Relaxed point defects in BaBeS2 (I-42d)

Each is one defect in a periodic cell, named by the atoms that it adds and removes. Nearby atoms may have rearranged, and its site needn't be the most stable one. Unless it was free, the lattice is the bulk crystal's, which may come from another functional.

One S vacancy (Ba12Be12S23, charge +2), relaxed in r2SCAN:
47
Lattice="-6.7674 0 7.6909 -6.7674 0 -7.6909 -3.3837 -10.1511 -3.8454" pbc="T T T"
S -11.875 -9.246 -8.695
S -8.414 -4.286 -8.64
Be -10.175 -10.084 -7.732
Ba -6.744 -6.694 -7.469
S -9.291 -8.446 -6.706
Ba -6.733 -3.333 -5.775
Ba -6.82 -10.134 -5.699
Be -10.17 -6.764 -5.747
S -5.101 -0.66 -5.073
S -11.978 -7.7 -4.764
S -5.1 -7.692 -4.789
S -8.457 -5.864 -4.816
Be -13.334 -6.403 -4.025
Ba -10.079 -3.367 -3.913
Be -6.789 -6.782 -3.823
Ba -3.409 -3.422 -3.794
S -7.57 -1.691 -2.953
S -7.721 -8.46 -2.887
S -5.851 -5.123 -2.854
S -12.568 -4.95 -2.901
Ba -10.14 -0.077 -2.136
Ba -10.17 -6.758 -1.922
Be -6.742 -3.408 -1.934
Be -13.537 -3.295 -1.915
Ba -3.405 -6.749 -1.811
S -11.965 -9.2 -1.022
S -8.476 -4.283 -1.019
S -11.818 -2.452 -0.956
S -5.061 -2.509 -0.969
Ba -6.823 -6.775 -0.072
Be -10.182 -10.141 -0.029
Be -10.151 -3.436 -0.016
Be -3.365 -3.4 -0.002
Ba -6.772 -0.011 -0.022
S -9.275 -8.475 0.949
S -2.481 -1.687 0.948
S -4.301 -5.116 0.955
S -9.181 -1.798 0.976
S -10.987 -5.073 1.051
Ba -6.738 -3.414 1.938
Be -3.428 -0.003 1.88
Be -10.172 -6.835 1.964
Be -9.938 -0.357 2.117
S -5.126 -0.914 2.841
S -8.5 -6.084 3.16
S -7.721 -1.637 4.811
Ba -6.823 -0.008 7.607

One Ba vacancy (Ba11Be12S24, charge -2), relaxed in r2SCAN:
47
Lattice="-6.7674 0 7.6909 -6.7674 0 -7.6909 -3.3837 -10.1511 -3.8454" pbc="T T T"
S -8.543 -4.347 -8.728
S -11.946 -9.311 -8.458
Ba -6.792 -6.74 -7.663
S -9.204 -8.462 -6.66
S -11.05 -5.027 -6.627
Ba -6.694 -2.975 -6.029
Be -10.09 -6.728 -5.753
Ba -13.811 -10.089 -5.591
S -5.049 -7.633 -4.863
S -8.351 -5.758 -4.873
S -11.796 -7.67 -4.797
S -4.948 -0.877 -4.578
Be -6.721 -6.727 -3.883
Ba -10.134 -3.336 -3.87
Be -13.495 -6.803 -3.821
Ba -3.443 -3.506 -3.786
Be -6.751 -0.011 -3.742
S -14.39 -8.488 -2.866
S -7.646 -8.441 -2.92
S -12.617 -5.114 -2.875
S -7.69 -1.688 -2.817
S -5.845 -5.158 -2.742
Ba -3.43 -7.164 -2.144
Be -13.581 -3.423 -1.993
Be -6.777 -10.138 -1.903
Ba -10.118 -6.77 -1.947
Be -6.777 -3.396 -1.905
Ba -3.105 -0.054 -1.761
S -11.875 -2.502 -1.065
S -11.818 -9.241 -0.997
S -8.486 -4.294 -0.958
S -5.087 -2.491 -0.958
Ba -6.7 -6.741 0.023
Be -10.203 -3.375 -0.048
Be -3.41 -3.397 0.016
Ba -6.759 -0.01 -0.044
S -9.264 -8.354 0.782
S -9.286 -1.685 0.933
S -11.088 -5.012 0.988
S -2.527 -1.679 0.956
Be -10.148 -6.751 1.859
Ba -6.821 -3.368 1.913
Be -10.145 -0.011 1.973
S -8.416 -5.898 2.834
S -5.105 -0.895 2.839
Be -6.777 0 3.792
S -7.68 -1.81 4.623

One Be vacancy (Ba12Be11S24, charge -2), relaxed in r2SCAN:
47
Lattice="-6.7674 0 7.6909 -6.7674 0 -7.6909 -3.3837 -10.1511 -3.8454" pbc="T T T"
Ba -10.165 -10.131 -11.492
S -8.487 -4.297 -8.59
S -9.144 -8.18 -6.802
Ba -6.787 -10.137 -5.945
Be -10.005 -6.624 -5.754
Ba -6.807 -3.173 -5.657
S -5.055 -7.671 -4.824
S -11.805 -7.61 -4.82
S -4.771 -1.028 -4.766
S -8.386 -5.715 -4.71
Be -13.515 -6.812 -3.8
Be -6.768 -6.813 -3.823
Ba -10.288 -3.419 -3.805
Ba -3.465 -3.548 -3.637
S -7.781 -8.569 -3.167
S -7.748 -1.978 -2.954
S -14.41 -8.524 -2.929
S -12.637 -5.168 -2.724
S -5.882 -5.296 -2.644
Ba -10.114 -0.009 -2.085
Be -6.86 -10.068 -2.002
Ba -10.068 -6.903 -1.992
Be -6.911 -3.547 -1.909
Be -13.569 -3.409 -1.877
Ba -3.335 -6.94 -1.761
S -11.817 -9.242 -0.994
S -5.313 -9.187 -0.974
S -5.101 -2.555 -1.008
S -11.867 -2.465 -0.974
S -8.543 -4.42 -0.839
Ba -6.754 -0.005 -0.561
Be -10.161 -10.148 -0.049
Be -10.165 -3.341 0.034
Be -3.406 -3.335 0.038
Ba -13.408 -6.662 0.09
Ba -6.685 -6.718 0.16
S -9.138 -1.571 0.666
S -9.252 -8.423 0.947
S -2.517 -1.621 0.892
S -4.285 -4.934 1.12
S -11.05 -4.911 1.199
Ba -6.876 -3.257 1.89
Be -10.053 -0.088 1.866
Be -10.124 -6.715 1.977
S -5.115 -0.888 2.84
S -8.398 -5.857 2.92
S -7.684 -1.742 4.767

One Be vacancy (Ba12Be11S24, charge -1, atomic moments summing to 0.7 μB), loosely relaxed in r2SCAN:
47
Lattice="-6.7674 0 7.6909 -6.7674 0 -7.6909 -3.3837 -10.1511 -3.8454" pbc="T T T"
Ba -10.165 -10.148 -11.488
S -12.035 -9.258 -8.604
S -8.478 -4.299 -8.612
S -9.161 -8.245 -6.764
Ba -13.514 -10.143 -5.855
Ba -6.803 -10.138 -5.916
Be -10.052 -6.662 -5.758
Ba -6.778 -3.249 -5.681
S -5.058 -7.671 -4.816
S -11.817 -7.625 -4.825
S -4.844 -1.029 -4.761
S -8.407 -5.749 -4.727
Ba -10.118 -10.129 -4.161
Ba -10.29 -3.398 -3.872
Be -13.52 -6.802 -3.822
Be -6.752 -6.79 -3.825
Ba -3.416 -3.52 -3.704
S -7.714 -8.495 -3.01
S -14.424 -8.502 -2.905
S -7.757 -1.919 -2.931
S -12.647 -5.134 -2.786
S -5.843 -5.234 -2.706
Be -6.841 -10.13 -1.952
Ba -10.107 -6.824 -1.961
Be -6.773 -3.493 -1.927
Be -13.565 -3.396 -1.9
Ba -3.347 -6.93 -1.738
S -11.815 -9.231 -1.014
S -11.868 -2.463 -0.983
S -5.08 -2.517 -1.013
S -8.511 -4.312 -0.933
Be -10.17 -10.147 -0.047
Be -3.396 -3.36 0.018
Be -10.171 -3.329 0.005
Ba -13.434 -6.694 0.053
Ba -6.744 -6.747 0.082
S -9.185 -1.598 0.762
S -9.252 -8.453 0.949
S -2.518 -1.659 0.924
S -11.028 -4.969 1.099
S -4.301 -4.982 1.059
Be -10.127 -6.748 1.95
Ba -6.859 -3.294 1.893
Be -10.088 -0.046 1.9
S -5.142 -0.897 2.811
S -8.403 -5.88 2.874
S -7.691 -1.719 4.775

One interstitial S atom (Ba12Be12S25, charge -2), loosely relaxed in r2SCAN:
49
Lattice="-6.7674 0 7.6909 -6.7674 0 -7.6909 -3.3837 -10.1511 -3.8454" pbc="T T T"
S -8.464 -4.296 -8.608
S -9.148 -8.448 -6.682
S -11.037 -5.02 -6.614
Ba -6.651 -2.974 -5.823
Be -10.065 -6.69 -5.731
S -6.807 -0.008 -5.728
Ba -13.473 -10.053 -5.645
S -5.104 -7.568 -4.891
S -8.362 -5.699 -4.885
S -11.72 -7.613 -4.741
S -4.404 -1.088 -4.294
Be -6.79 -6.702 -3.879
Ba -10.132 -3.228 -3.942
Be -13.465 -6.794 -3.809
Be -6.246 -0.195 -3.84
Ba -3.369 -3.737 -3.539
S -7.762 -8.43 -3.084
S -14.386 -8.465 -2.893
S -12.624 -5.04 -2.908
S -7.551 -1.662 -2.9
S -5.901 -5.2 -2.698
Ba -10.115 -6.714 -2.04
Be -13.57 -3.389 -1.969
Be -6.959 -10.022 -1.899
Be -6.786 -3.381 -1.931
Ba -3.527 -7.233 -1.748
Ba -3.354 -0.035 -1.74
S -11.775 -9.155 -1.102
S -8.566 -4.207 -1.073
S -11.831 -2.47 -1.092
S -5.128 -2.547 -0.903
S -5.819 -9.067 -0.512
Be -10.198 -10.113 -0.194
Be -10.178 -3.321 -0.051
Ba -6.753 -0.01 -0.079
Ba -13.499 -6.703 0.025
Ba -6.828 -6.515 0.123
Be -3.413 -3.36 0.074
S -9.265 -8.343 0.741
S -9.232 -1.625 0.83
S -2.572 -1.638 0.949
S -11.044 -4.949 1.018
Be -10.153 -6.71 1.847
Ba -6.88 -3.347 1.904
Be -10.057 -0.014 1.965
S -5.247 -0.912 2.699
S -8.411 -5.937 2.855
Ba -10.11 -10.069 3.094
S -7.722 -1.752 4.643

One interstitial S atom (Ba12Be12S25, charge -1, atomic moments summing to 0.6 μB), loosely relaxed in r2SCAN:
49
Lattice="-6.7674 0 7.6909 -6.7674 0 -7.6909 -3.3837 -10.1511 -3.8454" pbc="T T T"
S -10.414 -10.004 -9.393
S -8.467 -4.292 -8.623
S -9.148 -8.425 -6.661
S -11.037 -5.015 -6.629
Ba -6.697 -2.984 -5.811
Ba -13.456 -10.094 -5.686
Be -10.072 -6.681 -5.723
S -5.08 -7.584 -4.863
S -8.357 -5.692 -4.878
S -11.751 -7.626 -4.77
S -4.495 -1.053 -4.406
Be -6.777 -6.703 -3.875
Ba -10.154 -3.272 -3.916
Be -13.49 -6.816 -3.824
Be -6.25 -0.161 -3.75
Ba -3.364 -3.687 -3.6
S -7.769 -8.425 -3.087
S -14.419 -8.529 -2.925
S -12.635 -5.073 -2.883
S -7.551 -1.672 -2.888
S -5.885 -5.192 -2.706
Be -6.993 -10.074 -1.993
Ba -10.116 -6.73 -2.022
Be -13.567 -3.396 -1.967
Be -6.775 -3.395 -1.915
Ba -3.428 -7.044 -1.78
Ba -3.347 -0.014 -1.81
S -11.785 -9.155 -1.074
S -11.833 -2.478 -1.064
S -8.542 -4.234 -1.037
S -5.109 -2.532 -0.931
S -5.72 -9.15 -0.664
Be -10.19 -10.123 -0.174
Ba -6.747 -0.007 -0.064
Be -3.407 -3.358 0.04
Be -10.168 -3.335 -0.028
Ba -13.476 -6.683 0.058
Ba -6.806 -6.571 0.095
S -9.238 -8.383 0.776
S -9.221 -1.631 0.832
S -2.565 -1.615 0.898
S -11.042 -4.945 1.055
Be -10.138 -6.718 1.87
Ba -6.87 -3.362 1.899
Be -10.04 -0.005 1.935
S -5.226 -0.925 2.716
S -8.406 -5.937 2.858
Ba -10.103 -10.081 3.182
S -7.71 -1.738 4.661

One interstitial Be atom (Ba12Be13S24, charge +2), relaxed in r2SCAN:
49
Lattice="-6.7674 0 7.6909 -6.7674 0 -7.6909 -3.3837 -10.1511 -3.8454" pbc="T T T"
S -11.858 -9.239 -8.746
Be -8.495 -9.163 -8.678
S -8.485 -4.281 -8.68
S -9.234 -8.483 -6.954
Be -10.259 -6.626 -5.784
Ba -6.839 -3.403 -5.803
S -8.514 -5.907 -4.903
S -11.867 -7.698 -4.833
S -5.101 -7.645 -4.834
S -5.112 -0.969 -4.835
Be -6.814 -6.776 -3.893
Be -13.481 -6.628 -3.884
Ba -10.18 -3.39 -3.873
Be -7.003 -0.089 -3.861
S -5.96 -5.033 -2.983
S -7.704 -8.459 -2.924
S -12.618 -5.065 -2.863
S -7.745 -1.69 -2.869
S -14.509 -8.475 -2.703
Ba -3.532 -6.62 -2.015
Ba -10.209 -0.022 -1.977
Ba -10.147 -6.781 -1.939
Be -13.564 -3.356 -1.934
Be -6.801 -3.395 -1.944
Ba -3.367 -0.007 -1.85
S -11.862 -9.243 -0.961
S -8.481 -4.283 -0.985
S -11.861 -2.486 -0.978
S -5.089 -2.487 -1.04
Ba -6.828 -6.787 -0.027
Ba -13.438 -6.631 0.039
Be -10.174 -3.399 -0.033
Be -3.409 -3.358 -0.044
Ba -6.765 -0.045 0.02
S -4.357 -5.057 0.899
S -9.241 -1.708 0.921
S -2.512 -1.689 0.942
S -9.281 -8.466 0.962
S -11.02 -5.022 1.023
Be -10.162 -6.77 1.915
Ba -6.783 -3.383 1.919
Be -9.976 -0.083 1.88
Be -3.431 -0.004 1.883
S -8.442 -5.903 2.894
S -5.099 -0.906 2.859
Ba -10.141 -3.401 3.839
Be -6.775 -0.009 3.831
S -7.697 -1.678 4.793
Ba -6.834 -0.02 7.575

One interstitial Be atom (Ba12Be13S24, charge +1, atomic moments summing to 0.4 μB), relaxed in r2SCAN:
49
Lattice="-6.7674 0 7.6909 -6.7674 0 -7.6909 -3.3837 -10.1511 -3.8454" pbc="T T T"
Be -8.647 -9.397 -8.751
S -8.5 -4.308 -8.631
Be -10.598 -10.017 -7.783
S -9.287 -8.509 -6.956
Be -10.232 -6.616 -5.782
Ba -6.716 -3.26 -5.762
S -8.462 -5.85 -4.948
S -11.845 -7.67 -4.811
S -5.101 -7.64 -4.836
S -4.609 -1.091 -4.629
Be -6.821 -6.761 -3.9
Ba -10.185 -3.379 -3.91
Be -13.48 -6.675 -3.839
Ba -3.324 -3.576 -3.666
S -7.752 -8.457 -3.01
S -7.685 -1.663 -3.045
S -5.946 -5.088 -2.899
S -12.633 -5.069 -2.834
S -14.493 -8.557 -2.711
Be -6.907 -10.126 -1.973
Ba -10.158 -6.776 -1.982
Be -6.795 -3.364 -1.989
Ba -10.184 -0.018 -1.968
Ba -3.522 -6.802 -1.941
Be -13.582 -3.37 -1.903
Ba -3.366 -0.025 -1.915
S -8.541 -4.241 -1.115
S -11.765 -9.231 -1.023
S -5.11 -2.488 -1.001
S -5.444 -9.106 -0.866
S -11.896 -2.473 -0.947
Be -10.171 -3.383 -0.062
Ba -6.757 -0.003 -0.085
Ba -13.468 -6.682 0.033
Be -3.405 -3.345 0
Ba -6.896 -6.632 0.059
S -9.149 -1.669 0.72
S -2.498 -1.639 0.943
S -9.258 -8.477 0.966
S -11.001 -5.028 1.014
S -4.362 -5.012 0.968
Be -10.153 -6.777 1.912
Ba -6.848 -3.329 1.937
Be -9.88 -0.185 1.925
S -5.136 -0.927 2.828
S -8.422 -5.935 2.904
Ba -10.211 -10.13 3.7
Be -6.767 -0.007 3.811
S -7.698 -1.704 4.782

S in place of one Ba atom (Ba11Be12S25, charge +2), loosely relaxed in r2SCAN:
48
Lattice="-6.7674 0 7.6909 -6.7674 0 -7.6909 -3.3837 -10.1511 -3.8454" pbc="T T T"
S -8.448 -4.194 -8.654
S -11.997 -9.439 -8.38
Ba -7.198 -6.831 -8.036
S -9.357 -8.465 -6.647
S -10.986 -4.926 -6.554
Ba -6.818 -10.011 -5.859
Ba -6.752 -3.172 -5.808
Be -10.167 -6.711 -5.709
Ba -13.778 -10.135 -5.573
S -5.478 -7.242 -5.385
S -11.862 -7.653 -4.816
S -8.56 -5.697 -4.732
S -4.975 -0.915 -4.605
Ba -10.14 -10.123 -3.899
Be -13.508 -6.809 -3.866
Be -6.897 -6.52 -3.916
Ba -10.192 -3.322 -3.736
Be -6.768 -0.085 -3.704
Ba -3.324 -3.438 -3.569
S -7.494 -8.388 -3.037
S -14.393 -8.528 -2.935
Ba -3.762 -7.824 -2.854
S -12.65 -5.069 -2.917
S -5.779 -5.121 -2.852
S -7.68 -1.775 -2.748
Ba -10.143 -6.767 -2.001
Be -6.812 -9.971 -1.874
Be -6.705 -3.434 -1.878
Be -13.378 -3.548 -1.735
S -11.832 -9.23 -0.911
S -5.042 -2.492 -0.949
S -8.415 -4.399 -0.806
S -11.668 -2.759 -0.755
S -0.803 -0.85 -0.218
Be -10.069 -9.848 -0.055
Ba -6.395 -6.707 -0.056
Be -3.421 -3.486 -0.069
Be -9.797 -3.097 -0.13
S -9.04 -8.252 0.718
S -2.578 -1.485 0.717
S -9.141 -1.666 1.1
S -11.451 -5.654 1.174
Be -9.661 -6.591 1.585
Ba -6.729 -3.45 1.863
Be -10.165 -0.011 1.982
S -5.166 -0.871 2.826
S -8.455 -5.815 2.927
S -7.417 -1.378 5.43

S in place of one Ba atom (Ba11Be12S25, charge -2), loosely relaxed in r2SCAN:
48
Lattice="-6.7674 0 7.6909 -6.7674 0 -7.6909 -3.3837 -10.1511 -3.8454" pbc="T T T"
S -8.459 -4.147 -8.603
S -12.027 -9.323 -8.185
Ba -6.931 -6.71 -7.818
S -9.186 -8.482 -6.588
S -11.012 -4.922 -6.508
Ba -6.646 -3.057 -5.98
Be -10.082 -6.701 -5.699
Ba -13.755 -10.03 -5.547
S -5.257 -7.476 -5.223
S -8.401 -5.713 -4.8
S -11.77 -7.622 -4.746
S -4.864 -0.9 -4.567
Ba -10.064 -10.119 -3.892
Be -6.746 -6.661 -3.932
Be -13.496 -6.76 -3.816
Ba -10.148 -3.309 -3.768
Ba -3.38 -3.588 -3.67
Be -6.65 -0.06 -3.673
S -7.569 -8.367 -2.885
S -12.649 -5.077 -2.857
S -14.348 -8.449 -2.841
S -7.586 -1.759 -2.843
Ba -3.741 -7.91 -2.692
S -5.755 -5.244 -2.723
Be -13.54 -3.31 -1.985
Ba -10.111 -6.724 -1.918
Be -6.689 -3.447 -1.911
Ba -3.077 -0.045 -1.899
Be -6.819 -9.968 -1.748
S -11.779 -2.472 -1.126
S -11.779 -9.203 -1.042
S -8.401 -4.289 -0.951
S -5.029 -2.493 -0.955
Be -10.152 -10.131 -0.093
Be -10.13 -3.325 -0.094
Be -3.411 -3.418 0.007
Ba -6.597 -6.675 0.061
S -0.881 -0.741 0.183
S -9.232 -8.352 0.777
S -11.044 -4.957 0.881
S -9.224 -1.622 0.863
S -2.613 -1.487 1.065
Be -10.159 -6.689 1.732
Ba -6.841 -3.354 1.893
Be -10.09 -0.005 1.955
S -8.44 -5.909 2.818
S -5.092 -0.884 2.794
S -7.65 -1.816 4.49

S in place of one Ba atom (Ba11Be12S25, charge -4), relaxed in r2SCAN:
48
Lattice="-6.7674 0 7.6909 -6.7674 0 -7.6909 -3.3837 -10.1511 -3.8454" pbc="T T T"
S -8.481 -4.233 -8.7
S -12.024 -9.452 -8.257
Ba -6.948 -6.692 -7.633
S -9.229 -8.516 -6.553
S -11.049 -5.095 -6.618
Ba -6.533 -2.487 -6.413
Be -10.162 -6.799 -5.701
Ba -14.236 -9.94 -5.305
S -5.281 -7.429 -5.148
S -11.886 -7.727 -4.776
S -8.503 -5.812 -4.73
S -4.834 -0.853 -4.435
Be -6.802 -6.707 -3.889
Ba -10.052 -3.258 -3.906
Be -13.527 -6.775 -3.795
Ba -3.513 -3.567 -3.724
Be -6.703 -0.079 -3.632
S -12.643 -5.076 -3.035
S -7.585 -8.476 -2.876
S -7.584 -1.796 -2.786
S -5.827 -5.285 -2.663
S -14.303 -8.292 -2.592
Ba -3.658 -7.7 -2.522
Be -13.56 -3.415 -2.116
Ba -10.156 -6.703 -1.999
Be -6.704 -3.474 -1.874
Be -13.497 -10.114 -1.781
Ba -2.801 -0.145 -1.53
S -11.665 -2.651 -1.356
S -11.791 -9.205 -1.008
S -8.392 -4.347 -0.875
S -5.044 -2.542 -0.926
Be -10.195 -10.128 -0.11
Be -10.126 -3.378 -0.117
Ba -6.76 -0.029 -0.089
Ba -6.638 -6.828 0.033
Be -3.418 -3.452 0.077
S -9.32 -8.211 0.613
S -11.119 -4.888 0.941
S -9.329 -1.633 0.9
S -2.661 -1.82 1.163
Be -10.223 -6.66 1.736
Ba -6.831 -3.424 1.87
Be -3.434 -0.039 2.05
S -8.505 -5.939 2.842
S -5.197 -0.886 2.817
S -7.701 -1.89 4.452
S -6.818 -0.001 7.453

S in place of one Ba atom (Ba11Be12S25, charge +1, atomic moments summing to 0.7 μB), loosely relaxed in r2SCAN:
48
Lattice="-6.7674 0 7.6909 -6.7674 0 -7.6909 -3.3837 -10.1511 -3.8454" pbc="T T T"
S -8.46 -4.163 -8.62
S -12.021 -9.378 -8.252
Ba -7.162 -6.785 -8.033
S -9.272 -8.486 -6.612
S -11.033 -4.944 -6.532
Ba -6.588 -10.08 -5.88
Ba -6.716 -3.158 -5.866
Be -10.148 -6.723 -5.705
Ba -13.758 -10.114 -5.544
S -5.477 -7.2 -5.345
S -11.82 -7.662 -4.783
S -8.551 -5.665 -4.739
S -4.948 -0.904 -4.615
Ba -10.067 -10.121 -3.919
Be -6.9 -6.477 -3.882
Be -13.471 -6.798 -3.843
Ba -10.202 -3.294 -3.733
Be -6.716 -0.078 -3.682
Ba -3.351 -3.492 -3.622
S -7.444 -8.359 -3.048
S -14.412 -8.487 -2.923
S -12.637 -5.107 -2.858
Ba -3.806 -7.876 -2.764
S -7.641 -1.779 -2.759
S -5.785 -5.139 -2.748
Ba -10.114 -6.782 -1.978
Be -13.537 -10.115 -1.88
Be -13.475 -3.403 -1.906
Be -6.71 -3.428 -1.857
Be -6.816 -9.912 -1.809
S -11.823 -9.195 -0.977
S -4.981 -2.454 -0.948
S -8.461 -4.354 -0.807
S -11.722 -2.668 -0.844
Be -9.863 -3.031 -0.19
Be -10.148 -10.12 -0.089
Be -3.447 -3.546 -0.066
Ba -6.508 -6.698 0.033
S -0.9 -0.787 0.061
S -9.145 -8.4 0.777
S -9.163 -1.6 1.004
S -2.588 -1.433 0.953
S -11.394 -5.648 1.2
Be -9.67 -6.709 1.63
Ba -6.781 -3.344 1.944
S -5.087 -0.832 2.735
S -8.395 -5.846 2.853
S -7.517 -1.725 4.72

S in place of one Ba atom (Ba11Be12S25, charge -3, atomic moments summing to 0.7 μB), loosely relaxed in r2SCAN:
48
Lattice="-6.7674 0 7.6909 -6.7674 0 -7.6909 -3.3837 -10.1511 -3.8454" pbc="T T T"
S -8.556 -4.299 -8.702
S -12.018 -9.409 -8.3
Ba -6.873 -6.7 -7.634
S -9.208 -8.501 -6.581
S -11.065 -5.065 -6.565
Ba -6.682 -2.625 -6.231
Be -10.106 -6.761 -5.716
Ba -14.034 -9.95 -5.44
S -5.162 -7.535 -5.078
S -11.815 -7.687 -4.765
S -8.404 -5.772 -4.799
S -4.863 -0.852 -4.478
Be -6.763 -6.731 -3.886
Ba -10.117 -3.294 -3.876
Be -13.466 -6.752 -3.786
Ba -3.538 -3.612 -3.744
Be -6.71 -0.056 -3.648
S -7.604 -8.482 -2.918
S -12.621 -5.051 -2.927
S -7.625 -1.764 -2.808
S -14.246 -8.323 -2.66
S -5.83 -5.292 -2.656
Ba -3.557 -7.673 -2.465
Be -13.667 -3.419 -2.071
Ba -10.128 -6.742 -2.021
Be -6.756 -3.462 -1.894
Be -13.488 -10.127 -1.804
Ba -2.912 -0.151 -1.621
S -11.859 -2.53 -1.212
S -11.791 -9.23 -0.967
S -8.485 -4.309 -0.929
S -5.096 -2.547 -0.941
Be -10.189 -10.133 -0.057
Be -10.182 -3.335 -0.062
Ba -6.739 -0.023 -0.069
Ba -6.625 -6.745 0.01
Be -3.462 -3.464 0.067
S -9.274 -8.203 0.621
S -9.321 -1.619 0.875
S -11.133 -4.898 0.981
S -2.718 -1.793 1.126
Be -10.162 -6.676 1.755
Ba -6.839 -3.4 1.863
Be -3.454 -0.016 2.033
S -8.449 -5.919 2.843
S -5.18 -0.88 2.883
S -7.752 -1.923 4.442
S -6.723 -0.121 7.287

S in place of one Be atom (Ba12Be11S25, charge +2), loosely relaxed in r2SCAN:
48
Lattice="-6.7674 0 7.6909 -6.7674 0 -7.6909 -3.3837 -10.1511 -3.8454" pbc="T T T"
S -8.464 -4.323 -8.606
S -9.271 -8.638 -6.748
Ba -6.649 -3.49 -5.887
Ba -13.544 -10.094 -5.757
Be -10.375 -6.591 -5.675
S -8.456 -6.011 -5.068
S -5.077 -7.658 -4.805
S -11.818 -7.676 -4.706
S -4.717 -1.102 -4.686
S -6.554 -0.074 -4.119
Ba -10.14 -3.366 -3.982
Be -6.818 -6.844 -3.915
Be -13.55 -6.768 -3.807
Ba -3.261 -3.57 -3.658
S -7.763 -8.469 -2.965
S -5.909 -5.099 -2.966
S -7.538 -1.618 -2.978
S -12.64 -5.038 -2.9
S -14.464 -8.478 -2.785
Ba -10.166 -6.72 -1.997
Be -6.568 -3.434 -1.955
Be -13.398 -10.08 -1.916
Be -6.868 -10.067 -1.864
Be -13.542 -3.379 -1.898
Ba -3.544 -6.841 -1.844
Ba -3.31 -0.03 -1.827
S -8.514 -3.951 -1.282
S -11.753 -9.222 -0.997
S -5.017 -2.487 -0.961
S -11.867 -2.459 -0.943
S -5.51 -9.005 -0.701
Ba -13.483 -6.804 -0.082
Ba -7.034 -6.553 0.013
Be -3.331 -3.351 0.044
Be -10.176 -3.327 -0.042
Ba -6.775 -0.063 0.115
S -10.938 -5.145 0.824
S -9.243 -8.519 1.01
S -4.382 -5.037 0.957
S -9.285 -1.744 1.078
S -2.424 -1.648 1.061
Be -10.14 -6.815 1.905
Ba -6.808 -3.358 2.063
S -8.447 -5.932 2.883
S -5.115 -0.924 2.872
Ba -10.145 -10.144 3.769
Be -6.753 -0.019 3.86
S -7.677 -1.688 4.846

S in place of one Be atom (Ba12Be11S25, charge +4), loosely relaxed in r2SCAN:
48
Lattice="-6.7674 0 7.6909 -6.7674 0 -7.6909 -3.3837 -10.1511 -3.8454" pbc="T T T"
S -8.46 -4.296 -8.656
S -11.752 -9.247 -8.614
S -10.179 -10.06 -7.465
S -8.929 -7.669 -6.099
Be -10.693 -6.676 -5.88
Ba -6.683 -3.469 -5.93
Ba -6.697 -10.059 -5.833
S -11.992 -7.752 -4.866
S -8.208 -6.07 -4.9
S -4.992 -7.677 -4.836
S -5.285 -0.842 -4.743
Ba -10.283 -3.505 -4.041
Be -13.622 -6.763 -3.867
Be -6.581 -6.923 -3.799
Ba -3.372 -3.388 -3.815
S -14.486 -8.447 -2.86
S -12.652 -5.1 -2.936
S -5.848 -5.144 -2.851
S -7.504 -8.495 -2.731
S -7.993 -2.388 -2.274
Be -13.445 -9.983 -1.99
Ba -10.118 -6.78 -2.002
Be -13.585 -3.388 -1.966
Be -6.284 -3.425 -1.961
Ba -3.336 -6.736 -1.937
Ba -10.254 -0.07 -1.939
S -8.717 -4.015 -1.099
S -11.775 -9.226 -1.045
S -11.96 -2.472 -0.985
S -4.91 -2.367 -1.015
Ba -13.357 -6.693 -0.234
Ba -6.884 -6.702 0.014
Be -10.364 -3.282 0.022
Be -3.285 -3.334 -0.02
Ba -6.787 -0.038 0.084
S -10.943 -5.13 0.831
S -9.224 -8.492 0.928
S -4.414 -4.963 0.936
S -9.479 -1.693 1.133
S -2.406 -1.742 1.061
Be -10.099 -6.798 1.883
Be -3.465 -0.181 1.912
Ba -6.912 -3.341 2.016
S -8.481 -5.868 2.859
S -5.108 -0.961 2.877
Ba -10.165 -10.136 3.798
Be -6.769 -0.014 3.848
S -7.722 -1.675 4.792

S in place of one Be atom (Ba12Be11S25, charge -2), loosely relaxed in r2SCAN:
48
Lattice="-6.7674 0 7.6909 -6.7674 0 -7.6909 -3.3837 -10.1511 -3.8454" pbc="T T T"
S -8.505 -4.266 -8.619
S -9.116 -7.895 -6.922
Ba -7.165 -10.119 -6.016
Ba -6.818 -3.213 -5.889
Be -10.001 -6.508 -5.727
S -5.143 -7.674 -4.95
S -4.84 -1.076 -4.919
S -11.719 -7.59 -4.777
S -8.4 -5.616 -4.617
Be -13.491 -6.832 -3.858
Ba -10.344 -3.357 -3.886
Be -6.74 -6.745 -3.842
Ba -3.481 -3.499 -3.7
Ba -10.157 -10.131 -3.566
S -7.779 -8.414 -3.103
S -14.378 -8.583 -3.035
S -7.678 -2.22 -3.026
S -12.686 -5.104 -2.82
S -6.971 -0.308 -2.659
S -5.775 -5.305 -2.646
Be -6.863 -10.019 -2.05
Ba -10.094 -6.737 -1.951
Ba -9.926 -0.007 -2.048
Ba -3.251 -6.927 -1.906
Be -13.605 -3.359 -1.925
Be -6.755 -3.647 -1.797
S -5.264 -9.143 -1.16
S -11.852 -9.244 -0.985
S -11.84 -2.466 -1.043
S -5.17 -2.533 -0.931
S -8.448 -4.451 -0.788
Be -10.189 -10.125 0.008
Ba -13.362 -6.651 -0.046
Be -10.163 -3.391 0.001
Be -3.45 -3.313 0.022
Ba -6.632 -6.778 0.103
S -9.157 -1.69 0.702
S -9.23 -8.426 0.926
S -2.562 -1.602 0.873
S -11.054 -4.952 1.121
S -4.315 -4.89 1.124
Be -10.08 -0.127 1.809
Be -10.151 -6.761 1.921
Ba -6.905 -3.382 1.94
S -8.455 -5.895 2.924
S -5.131 -0.86 2.871
Ba -10.225 -10.117 3.719
S -7.757 -1.676 4.794
